Relaxed structures: R-3m LiCoO2(10-14) on Fm-3m LiF(100)

1 cell of LiCoO2(10-14) on 2 of LiF(100), with [1-210] along [011]; the film is strained by +0.1% and −0.6% in the plane and +0.3% along its normal. The learned potential PET-MAD placed the film on the substrate, for up to three pairs of terminations. DFT then relaxed up to 6 Å on each side of the interface, with the rest of the substrate held and the rest of the film rigid, and the same atoms of each slab alone.

The interface (9 Co, 18 F, 27 Li and 18 O atoms), relaxed in r2SCAN+rVV10:
72
Lattice="2.8046 0 0 0 5.6093 0 0 0 48" pbc="T T F"
F 1.407 1.402 7.007
F 1.407 4.207 7.007
Li 0.002 2.803 7.089
Li 0.002 5.607 7.089
F 0.003 0 9.033
Li 1.407 1.404 9.023
F 0.003 2.804 9.033
Li 1.407 4.209 9.023
Li 0 0 11.022
F 1.402 1.402 11.022
Li 0 2.805 11.022
F 1.402 4.207 11.022
F 0 0 13.005
Li 1.402 1.402 13.005
F 0 2.805 13.005
Li 1.402 4.207 13.005
Li 0 0 14.989
F 1.402 1.402 14.989
Li 0 2.805 14.989
F 1.402 4.207 14.989
F 0 0 16.972
Li 1.402 1.402 16.972
F 0 2.805 16.972
Li 1.402 4.207 16.972
F 1.402 1.401 18.965
Li 2.803 2.802 18.963
F 1.402 4.205 18.96
Li 2.803 5.608 18.963
Li 1.401 4.204 20.943
Li 1.4 1.397 20.957
F 2.804 2.81 20.961
F 2.804 5.596 20.956
F 1.401 1.384 22.915
Li 2.803 0.05 22.987
Li 2.803 2.744 22.988
F 1.402 4.214 22.977
O 2.804 2.912 24.94
Li 1.399 1.463 24.976
Co 1.401 4.177 24.98
O 2.804 5.492 25.027
O 1.401 4.284 26.842
Li 2.803 2.75 26.919
Co 2.804 5.571 26.945
O 1.401 1.248 27.045
O 2.804 0.035 28.857
Co 1.401 1.332 28.947
O 2.804 2.627 29.03
Li 1.399 4.135 28.956
O 1.401 1.42 30.858
Co 2.803 2.714 30.94
Li 2.804 5.518 30.942
O 1.401 4.006 31.02
Li 1.402 1.294 32.936
O 2.804 2.805 32.853
Co 1.401 4.099 32.935
O 2.803 5.391 33.015
O 1.401 4.191 34.847
Li 2.804 2.679 34.93
Co 2.803 5.484 34.929
O 1.401 1.167 35.009
O 2.804 5.575 36.842
Co 1.401 1.259 36.923
Li 1.402 4.064 36.925
O 2.803 2.551 37.004
O 1.402 1.348 38.832
Co 2.804 2.631 38.93
O 1.402 3.912 39.041
Li 2.801 5.483 38.969
O 0.001 2.722 40.848
Co 1.402 4.044 40.866
Li 1.404 1.157 40.981
O 2.804 5.281 40.978

The strained slab of R-3m LiCoO2(10-14) alone (9 Co, 9 Li and 18 O atoms), relaxed in r2SCAN+rVV10:
36
Lattice="2.8046 0 0 0 5.6093 0 0 0 30.24" pbc="T T F"
Li 1.401 1.406 7.109
O 2.804 2.889 7.083
Co 1.401 4.119 7.191
O 2.804 5.441 7.22
O 1.402 4.259 9.027
Li 2.803 2.699 9.093
Co 2.804 5.538 9.127
O 1.402 1.216 9.225
O 2.804 0.012 11.049
Co 1.402 1.308 11.129
O 2.804 2.604 11.211
Li 1.401 4.116 11.153
O 1.402 1.398 13.042
Co 2.804 2.691 13.123
Li 0 5.496 13.125
O 1.401 3.983 13.204
O 2.804 2.783 15.036
Li 1.402 1.272 15.119
Co 1.401 4.076 15.118
O 2.804 5.369 15.198
O 1.402 4.168 17.03
Li 0 2.656 17.114
Co 2.804 5.461 17.112
O 1.401 1.144 17.193
O 2.804 5.553 19.025
Co 1.401 1.237 19.107
Li 1.402 4.042 19.108
O 2.804 2.529 19.187
O 1.403 1.325 21.015
Co 0 2.609 21.113
O 1.402 3.89 21.224
Li 2.802 5.461 21.152
O 0.001 2.699 23.032
Co 1.402 4.022 23.05
Li 1.405 1.135 23.165
O 0 5.258 23.161
